Relaxed structures: Li2OsCl6

In Li2OsCl6, one Li atom in 8 was replaced by Mn, Ni or Zn. All runs used one cell of 36 atoms, in which the atoms and the lattice relaxed.

Mn substituting for Li in Li2OsCl6 (R-3), 1 in 8, spin-polarized, relaxed in r2SCAN+rVV10:
{"group": "R3", "cell": {"a": 12.36, "c": 17.108}, "sites": [["Cl", "9b", 0.0004, 0.3471, 0.9213], ["Cl", "9b", 0.0024, 0.8447, 0.9219], ["Cl", "9b", 0.0095, 0.8314, 0.2546], ["Cl", "9b", 0.0112, 0.1755, 0.4114], ["Cl", "9b", 0.0148, 0.6788, 0.4121], ["Cl", "9b", 0.1571, 0.0011, 0.0784], ["Cl", "9b", 0.1643, 0.4897, 0.4129], ["Cl", "9b", 0.1676, 0.6758, 0.254], ["Li", "3a", 0, 0, 0.3309], ["Li", "9b", 0.167, 0.3342, 0.0014], ["Li", "9b", 0.1702, 0.3406, 0.6655], ["Mn", "3a", 0, 0, 0.6685], ["Os", "3a", 0, 0, 0.0003], ["Os", "9b", 0.0012, 0.5008, 0.9999]]}

Mn substituting for Li in Li2OsCl6 (R-3), 1 in 8, spin-polarized, relaxed in rVV10:
{"group": "R3", "cell": {"a": 12.452, "c": 16.935}, "sites": [["Cl", "9b", 0.0016, 0.3449, 0.92], ["Cl", "9b", 0.0027, 0.8443, 0.92], ["Cl", "9b", 0.008, 0.8315, 0.2527], ["Cl", "9b", 0.0103, 0.1742, 0.4136], ["Cl", "9b", 0.0118, 0.6761, 0.4133], ["Cl", "9b", 0.1579, 0.0016, 0.0806], ["Cl", "9b", 0.1641, 0.49, 0.4146], ["Cl", "9b", 0.1678, 0.6759, 0.2519], ["Li", "3a", 0, 0, 0.3308], ["Li", "9b", 0.1672, 0.3346, 0.0019], ["Li", "9b", 0.1698, 0.3397, 0.665], ["Mn", "3a", 0, 0, 0.6685], ["Os", "3a", 0, 0, 0.0005], ["Os", "9b", 0.0023, 0.5013, 0.9998]]}

Ni substituting for Li in Li2OsCl6 (R-3), 1 in 8, spin-polarized, relaxed in r2SCAN+rVV10:
{"group": "R3", "cell": {"a": 12.295, "c": 17.077}, "sites": [["Cl", "9b", 0.0021, 0.844, 0.9217], ["Cl", "9b", 0.0105, 0.8312, 0.2546], ["Cl", "9b", 0.0119, 0.1771, 0.4115], ["Cl", "9b", 0.0131, 0.3344, 0.2545], ["Cl", "9b", 0.0149, 0.678, 0.4126], ["Cl", "9b", 0.1578, 0.0012, 0.0789], ["Cl", "9b", 0.1674, 0.1587, 0.5894], ["Cl", "9b", 0.1682, 0.0076, 0.7435], ["Li", "3a", 0, 0, 0.3312], ["Li", "9b", 0.1674, 0.3348, 0.0014], ["Li", "9b", 0.1696, 0.8302, 0.6659], ["Ni", "3a", 0, 0, 0.6669], ["Os", "3a", 0, 0, 0.0005], ["Os", "9b", 0.1676, 0.8322, 0.3331]]}

Ni substituting for Li in Li2OsCl6 (R-3), 1 in 8, spin-polarized, relaxed in rVV10:
{"group": "R3", "cell": {"a": 12.403, "c": 16.894}, "sites": [["Cl", "9b", 0.0005, 0.3439, 0.9196], ["Cl", "9b", 0.0024, 0.8436, 0.9199], ["Cl", "9b", 0.0086, 0.8313, 0.2527], ["Cl", "9b", 0.0105, 0.1752, 0.4137], ["Cl", "9b", 0.0125, 0.6762, 0.414], ["Cl", "9b", 0.1586, 0.0017, 0.0809], ["Cl", "9b", 0.1686, 0.1596, 0.5873], ["Cl", "9b", 0.1693, 0.0071, 0.7452], ["Li", "3a", 0, 0, 0.3312], ["Li", "9b", 0.1678, 0.8321, 0.0019], ["Li", "9b", 0.1689, 0.8309, 0.6654], ["Ni", "3a", 0, 0, 0.6668], ["Os", "3a", 0, 0, 0.0006], ["Os", "9b", 0.1669, 0.3339, 0.3331]]}

Zn substituting for Li in Li2OsCl6 (R-3), 1 in 8, spin-polarized, relaxed in r2SCAN+rVV10:
{"group": "R3", "cell": {"a": 12.335, "c": 17.106}, "sites": [["Cl", "9b", 0.0022, 0.8444, 0.922], ["Cl", "9b", 0.0099, 0.8317, 0.2544], ["Cl", "9b", 0.0115, 0.1758, 0.4114], ["Cl", "9b", 0.0129, 0.3334, 0.2547], ["Cl", "9b", 0.0145, 0.6784, 0.4122], ["Cl", "9b", 0.1575, 0.0012, 0.0788], ["Cl", "9b", 0.1693, 0.4937, 0.4112], ["Cl", "9b", 0.1716, 0.6766, 0.2552], ["Li", "3a", 0, 0, 0.3312], ["Li", "9b", 0.1671, 0.3346, 0.0016], ["Li", "9b", 0.1699, 0.8299, 0.6656], ["Os", "3a", 0, 0, 0.0006], ["Os", "9b", 0.0001, 0.5002, 0.9998], ["Zn", "3a", 0, 0, 0.6676]]}

Zn substituting for Li in Li2OsCl6 (R-3), 1 in 8, spin-polarized, relaxed in rVV10:
{"group": "R3", "cell": {"a": 12.449, "c": 16.896}, "sites": [["Cl", "9b", 0.0016, 0.3443, 0.9199], ["Cl", "9b", 0.0027, 0.8443, 0.9198], ["Cl", "9b", 0.0083, 0.832, 0.2528], ["Cl", "9b", 0.0104, 0.1744, 0.4138], ["Cl", "9b", 0.0117, 0.6761, 0.4135], ["Cl", "9b", 0.1581, 0.0019, 0.0808], ["Cl", "9b", 0.1676, 0.4923, 0.413], ["Cl", "9b", 0.1706, 0.6773, 0.253], ["Li", "3a", 0, 0, 0.3312], ["Li", "9b", 0.1674, 0.3348, 0.002], ["Li", "9b", 0.1697, 0.8302, 0.665], ["Os", "3a", 0, 0, 0.0005], ["Os", "9b", 0.0018, 0.5009, 0.9998], ["Zn", "3a", 0, 0, 0.6676]]}
